Relaxed structures: CaInN

Films of CaInN were cut with (100) or (110) faces. Each has the bulk's composition, and bare surfaces. Indices refer to the conventional cell of the ordered crystal (P4/nmm). The in-plane lattice was held at the bulk's, and all atoms relaxed.

The (100) surface of CaInN (P4/nmm), 10.9 Å film, relaxed in r2SCAN:
18
Lattice="3.6531 0 0 0 8.2033 0 0 0 22.0555" pbc="T T F"
In 1.827 5.063 6.207
Ca 1.827 0.99 6.653
N 1.827 6.981 6.837
N 0 1.319 8.142
In 0 3.424 8.118
Ca 0 7.059 8.361
Ca 1.827 1.118 10.115
In 1.827 4.847 10.103
N 1.827 6.926 10.238
N 0 1.277 11.818
Ca 0 7.085 11.94
In 0 3.356 11.953
Ca 1.827 1.145 13.694
In 1.827 4.779 13.938
N 1.827 6.885 13.914
N 0 1.222 15.219
Ca 0 7.213 15.403
In 0 3.14 15.849

The (100) surface of CaInN (P4/nmm), 10.9 Å film, relaxed in PBEsol:
18
Lattice="3.6222 0 0 0 8.1605 0 0 0 22.0555" pbc="T T F"
In 1.811 5.03 6.263
Ca 1.811 0.988 6.683
N 1.811 6.955 6.875
In 0 3.404 8.145
N 0 1.299 8.163
Ca 0 7.022 8.39
Ca 1.811 1.114 10.118
In 1.811 4.824 10.112
N 1.811 6.9 10.249
N 0 1.26 11.807
In 0 3.337 11.943
Ca 0 7.046 11.938
Ca 1.811 1.138 13.665
In 1.811 4.757 13.911
N 1.811 6.862 13.892
N 0 1.206 15.181
Ca 0 7.173 15.373
In 0 3.13 15.793

The (100) surface of CaInN (P4/nmm), 10.9 Å film, relaxed in r2SCAN+D3(BJ):
18
Lattice="3.6287 0 0 0 8.1779 0 0 0 22.0555" pbc="T T F"
In 1.814 5.04 6.219
Ca 1.814 0.99 6.662
N 1.814 6.959 6.842
In 0 3.415 8.131
N 0 1.313 8.16
Ca 0 7.035 8.375
Ca 1.814 1.117 10.115
In 1.814 4.83 10.106
N 1.814 6.905 10.237
N 0 1.273 11.818
In 0 3.348 11.95
Ca 0 7.061 11.94
Ca 1.814 1.143 13.681
In 1.814 4.763 13.924
N 1.814 6.865 13.896
N 0 1.219 15.213
Ca 0 7.188 15.393
In 0 3.138 15.837

The (110) surface of CaInN (P4/nmm), 10.2 Å film, relaxed in r2SCAN:
24
Lattice="8.2033 0 0 0 5.1662 0 0 0 20.6839" pbc="T T F"
In 4.903 1.292 6.192
In 3.3 3.875 6.192
Ca 1.063 1.292 6.586
N 6.933 1.292 6.593
N 1.271 3.875 6.593
Ca 7.14 3.875 6.586
N 1.283 1.292 9.048
In 3.366 1.292 9.013
In 4.837 3.875 9.013
N 6.92 3.875 9.048
Ca 7.073 1.292 9.078
Ca 1.13 3.875 9.078
Ca 1.13 1.292 11.606
N 6.92 1.292 11.635
N 1.283 3.875 11.635
Ca 7.073 3.875 11.606
In 4.837 1.292 11.671
In 3.366 3.875 11.671
N 1.271 1.292 14.09
Ca 7.14 1.292 14.097
Ca 1.063 3.875 14.097
N 6.933 3.875 14.09
In 3.3 1.292 14.492
In 4.903 3.875 14.492

The (110) surface of CaInN (P4/nmm), 10.2 Å film, relaxed in PBEsol:
24
Lattice="8.1605 0 0 0 5.1226 0 0 0 20.6839" pbc="T T F"
In 4.873 1.281 6.251
In 3.288 3.842 6.251
Ca 1.059 1.281 6.617
N 6.906 1.281 6.625
N 1.255 3.842 6.625
Ca 7.101 3.842 6.617
In 3.346 1.281 9.021
In 4.815 3.842 9.021
N 1.266 1.281 9.059
Ca 7.036 1.281 9.089
Ca 1.125 3.842 9.089
N 6.895 3.842 9.059
Ca 1.125 1.281 11.594
N 6.895 1.281 11.625
N 1.266 3.842 11.625
Ca 7.036 3.842 11.594
In 4.815 1.281 11.663
In 3.346 3.842 11.663
N 1.255 1.281 14.059
Ca 7.101 1.281 14.067
Ca 1.059 3.842 14.067
N 6.906 3.842 14.059
In 3.288 1.281 14.433
In 4.873 3.842 14.433

The (110) surface of CaInN (P4/nmm), 10.2 Å film, relaxed in r2SCAN+D3(BJ):
24
Lattice="8.1779 0 0 0 5.1317 0 0 0 20.6839" pbc="T T F"
In 4.883 1.283 6.207
In 3.295 3.849 6.207
Ca 1.064 1.283 6.596
N 6.91 1.283 6.602
N 1.268 3.849 6.602
Ca 7.114 3.849 6.596
In 3.357 1.283 9.019
In 4.821 3.849 9.019
N 1.278 1.283 9.054
Ca 7.05 1.283 9.083
Ca 1.128 3.849 9.083
N 6.9 3.849 9.054
Ca 1.128 1.283 11.601
N 6.9 1.283 11.63
N 1.278 3.849 11.63
Ca 7.05 3.849 11.601
In 4.821 1.283 11.665
In 3.357 3.849 11.665
N 1.268 1.283 14.082
Ca 7.114 1.283 14.088
Ca 1.064 3.849 14.088
N 6.91 3.849 14.082
In 3.295 1.283 14.477
In 4.883 3.849 14.477
